Relaxed structures from a DFT study of the etch step (*N)2(*NH)SiF + H2O(g) → (*N)2SiF(OH)···*NH2 (H2O adding across the Si-N back bond (to *NH); biaxially strained by +2%) on β-Si3N4(0001) with 6.0 NH2 and 6.0 NH per nm²

They can include metastable forms, forms that only their symmetry keeps from distorting, and reference structures, such as a clean host or a free molecule. Many lattices were held, and may come from another functional. Learned potentials proposed many of the starting structures, and made any amorphous part.

A slab (1 F, 45 H, 68 N, 1 O and 45 Si atoms), relaxed in r2SCAN+rVV10 with the first 60 atoms held:
160
Lattice="13.4213 0 0 -6.7106 11.6232 0 0 0 25" pbc="T T F"
H 11.125 0.996 6
H 6.996 1.388 6
H 2.011 1.49 6
H 4.414 4.87 6
H 0.285 5.262 6
H 8.721 5.365 6
H -2.296 8.745 6
H 6.996 9.137 6
H 2.011 9.239 6
H 4.637 1.903 6.36
H -0.671 2.781 6.36
H 9.454 3.065 6.359
H -2.073 5.777 6.36
H 6.04 6.655 6.36
H 2.743 6.939 6.359
H 4.637 9.652 6.36
H -0.671 10.53 6.36
H -3.967 10.814 6.359
N 8.947 0 7.197
Si 10.696 0.217 7.197
Si 7.885 1.406 7.197
Si 1.55 2.252 7.197
N -0.208 2.44 7.197
N 4.701 2.475 7.197
N 8.927 2.834 7.197
N 2.237 3.874 7.197
Si 3.986 4.091 7.197
Si 1.175 5.28 7.197
Si 8.261 6.126 7.197
N -2.009 6.349 7.197
N 6.503 6.314 7.197
N 2.217 6.708 7.197
N -4.474 7.749 7.197
Si -2.725 7.966 7.197
Si 7.885 9.155 7.197
Si 1.55 10 7.197
N -0.208 10.189 7.197
N 4.701 10.223 7.197
N -4.494 10.583 7.197
N 4.474 0 8.649
N 11.204 1.04 8.649
N 2.009 1.399 8.649
N 6.918 1.434 8.649
Si 5.16 1.623 8.649
Si -1.175 2.468 8.649
Si 9.436 3.658 8.649
N -2.237 3.874 8.649
N 4.494 4.915 8.649
N 0.207 5.309 8.649
N 8.72 5.274 8.649
Si -1.55 5.497 8.649
Si 5.536 6.343 8.649
Si 2.725 7.532 8.649
N 4.474 7.749 8.649
N -2.217 8.789 8.649
N 2.009 9.149 8.649
N 6.918 9.183 8.649
Si 5.16 9.372 8.649
Si -1.175 10.217 8.649
Si -3.986 11.406 8.649
N 8.947 0.001 10.117
Si 10.697 0.195 10.091
Si 7.906 1.419 10.088
Si 1.533 2.27 10.072
N -0.218 2.437 10.09
N 4.707 2.467 10.086
N 8.936 2.845 10.087
N 2.235 3.88 10.111
Si 3.984 4.071 10.085
Si 1.191 5.297 10.088
Si 8.245 6.136 10.089
N -2.004 6.337 10.086
N 6.493 6.313 10.084
N 2.222 6.721 10.086
N -4.474 7.749 10.121
Si -2.724 7.943 10.09
Si 7.902 9.166 10.091
Si 1.529 10.012 10.087
N -0.221 10.191 10.087
N 4.706 10.212 10.084
N -4.491 10.594 10.086
N 11.211 1.022 11.537
N 2.025 1.419 11.506
N 6.924 1.449 11.53
Si 5.182 1.607 11.535
Si 9.446 3.683 11.542
N 4.497 4.905 11.527
N 0.214 5.321 11.531
N 8.714 5.276 11.532
Si -1.53 5.482 11.543
Si 5.511 6.332 11.532
Si 2.724 7.56 11.539
N -2.216 8.782 11.531
N 1.994 9.151 11.529
N 6.921 9.191 11.533
Si 5.179 9.355 11.537
Si -1.203 10.206 11.54
Si -3.984 11.432 11.537
N 4.472 0.003 11.637
Si -1.193 2.443 11.551
N -2.227 3.867 11.645
N 4.472 7.746 11.636
Si 1.572 2.31 12.905
N -0.125 2.436 12.906
N 4.634 2.516 12.89
N 8.939 2.76 12.899
N 6.569 6.346 12.887
N -2.08 6.391 12.891
N 2.215 6.641 12.897
N -0.15 10.23 12.896
N 4.618 10.24 12.9
N -4.523 10.536 12.888
Si 10.672 0.214 12.987
Si 7.903 1.385 12.968
Si 3.959 4.099 12.969
Si 1.179 5.267 12.976
Si 8.283 6.156 12.972
Si -2.755 7.977 12.98
Si 7.897 9.147 12.982
Si 1.557 10.029 12.967
N 8.942 0.002 13.109
N 2.238 3.887 13.101
N -4.479 7.76 13.127
H 4.109 9.624 13.54
H 4.353 1.903 13.649
H 9.698 2.695 13.582
H -2.483 5.771 13.596
H 2.958 6.591 13.595
H 6.201 6.971 13.6
H -0.485 10.893 13.595
H -0.491 3.025 13.653
H -3.883 10.611 13.676
F 2.111 1.505 14.202
H 5.998 9.558 14.349
N 11.101 1.097 14.401
N 6.894 1.33 14.373
N 4.41 4.993 14.375
N 0.182 5.18 14.373
N 8.837 5.313 14.368
N -2.298 8.871 14.376
N 2.135 9.186 14.359
N 6.937 9.184 14.415
H 6.279 2.121 14.516
H 8.568 4.343 14.468
H 5.4 5.166 14.496
H -0.496 5.913 14.527
H 1.827 8.229 14.476
H -1.316 9.075 14.502
H 12.07 1.034 14.711
H 7.035 8.469 15.118
H 10.515 0.856 15.192
H 7.376 1.096 15.231
H 3.984 4.681 15.238
H 0.615 4.872 15.232
H 8.809 5.808 15.248
H -2.741 8.606 15.245
H 2.097 9.696 15.232
H 7.078 10.928 15.41
H 0.972 0.691 15.465
O 0.259 0.168 15.851

A slab (1 F, 45 H, 68 N, 1 O and 45 Si atoms), relaxed in r2SCAN+rVV10 with the first 60 atoms held:
160
Lattice="13.4213 0 0 -6.7106 11.6232 0 0 0 25" pbc="T T F"
H 11.125 0.996 6
H 6.996 1.388 6
H 2.011 1.49 6
H 4.414 4.87 6
H 0.286 5.262 6
H 8.721 5.365 6
H -2.296 8.745 6
H 6.996 9.137 6
H 2.011 9.24 6
H 4.637 1.903 6.36
H -0.67 2.781 6.36
H 9.454 3.065 6.359
H -2.073 5.778 6.36
H 6.04 6.656 6.36
H 2.743 6.939 6.359
H 4.637 9.652 6.36
H -0.67 10.53 6.36
H -3.967 10.814 6.359
N 8.948 0 7.197
Si 10.696 0.217 7.197
Si 7.885 1.406 7.197
Si 1.55 2.252 7.197
N -0.208 2.44 7.197
N 4.701 2.475 7.197
N 8.927 2.834 7.197
N 2.237 3.874 7.197
Si 3.986 4.091 7.197
Si 1.175 5.28 7.197
Si 8.261 6.126 7.197
N -2.009 6.349 7.197
N 6.503 6.314 7.197
N 2.217 6.708 7.197
N -4.474 7.749 7.197
Si -2.725 7.966 7.197
Si 7.885 9.155 7.197
Si 1.55 10 7.197
N -0.208 10.189 7.197
N 4.701 10.224 7.197
N -4.494 10.583 7.197
N 4.474 0 8.649
N 11.204 1.04 8.649
N 2.009 1.4 8.649
N 6.918 1.434 8.649
Si 5.16 1.623 8.649
Si -1.175 2.468 8.649
Si 9.436 3.658 8.649
N -2.237 3.874 8.649
N 4.494 4.915 8.649
N 0.208 5.309 8.649
N 8.72 5.274 8.649
Si -1.55 5.497 8.649
Si 5.536 6.343 8.649
Si 2.725 7.532 8.649
N 4.474 7.749 8.649
N -2.217 8.789 8.649
N 2.009 9.148 8.649
N 6.918 9.183 8.649
Si 5.16 9.372 8.649
Si -1.175 10.217 8.649
Si -3.986 11.406 8.649
Si 10.704 0.183 10.086
Si 7.916 1.4 10.077
Si 1.531 2.242 10.133
N -0.225 2.454 10.079
N 4.715 2.473 10.082
N 8.933 2.838 10.08
N 2.235 3.86 10.129
Si 3.98 4.073 10.088
Si 1.195 5.276 10.087
Si 8.235 6.144 10.085
N 6.487 6.314 10.087
N -1.991 6.351 10.083
N 2.214 6.713 10.083
N -4.471 7.75 10.117
Si -2.722 7.953 10.091
Si 7.91 9.171 10.089
Si 1.529 10 10.091
N -0.218 10.19 10.086
N 4.716 10.21 10.088
N -4.48 10.594 10.091
N 2.251 11.61 10.115
N 11.222 1.024 11.541
N 6.956 1.408 11.516
Si 5.22 1.629 11.528
Si -1.262 2.49 11.459
Si 9.412 3.697 11.523
N 4.455 4.93 11.522
N 0.218 5.269 11.536
N 8.688 5.279 11.527
Si -1.526 5.497 11.532
Si 5.501 6.328 11.538
Si 2.724 7.539 11.54
N -2.209 8.787 11.534
N 1.992 9.134 11.534
N 6.929 9.178 11.529
Si 5.191 9.342 11.534
Si -1.202 10.224 11.541
N 4.482 0.027 11.633
N 1.934 1.373 11.593
N 11.152 3.9 11.596
N 4.468 7.746 11.634
Si -3.983 11.439 11.559
N -0.229 2.588 12.876
N 4.859 2.624 12.868
N 8.936 2.759 12.881
N -2.079 6.385 12.889
N 6.551 6.35 12.898
N 2.23 6.586 12.89
N -0.144 10.236 12.898
N 4.653 10.243 12.89
N -4.492 10.492 12.892
Si 10.675 0.184 12.98
Si 7.913 1.374 12.961
Si 3.97 4.082 12.972
Si 1.227 5.19 12.969
Si 8.259 6.15 12.97
Si -2.756 7.974 12.974
Si 7.903 9.127 12.975
Si 1.563 10.015 12.971
N 8.946 7.738 13.123
N 2.246 11.615 13.115
Si 1.644 2.097 13.209
N 2.243 3.776 13.174
H -0.371 3.504 13.34
H -0.698 1.991 13.561
H 4.591 2.009 13.629
H 9.641 2.806 13.611
H -2.515 5.763 13.571
H 2.986 6.532 13.578
H 6.228 7.033 13.586
H 4.237 9.623 13.588
H -0.478 10.902 13.595
H -3.838 10.563 13.668
F 2.999 1.346 13.928
N 0.16 5.114 14.321
N 11.195 0.999 14.413
N 6.949 1.321 14.395
N 4.369 5.012 14.376
N 8.821 5.293 14.367
H -0.52 5.853 14.44
N -2.29 8.854 14.382
N 6.89 9.047 14.373
N 2.134 9.163 14.357
H 8.453 4.358 14.491
H 5.345 5.242 14.51
H 1.847 8.196 14.452
H -1.305 9.071 14.474
H 6.228 9.805 14.486
O 0.831 1.455 14.592
H 6.368 2.121 14.603
H 12.114 0.81 14.804
H 1.469 0.964 15.117
H 7.417 0.979 15.223
H 10.517 1.111 15.153
H 3.935 4.702 15.234
H 0.535 4.775 15.196
H 8.755 5.818 15.229
H 7.383 8.871 15.239
H 2.09 9.652 15.24
H -2.676 8.518 15.254
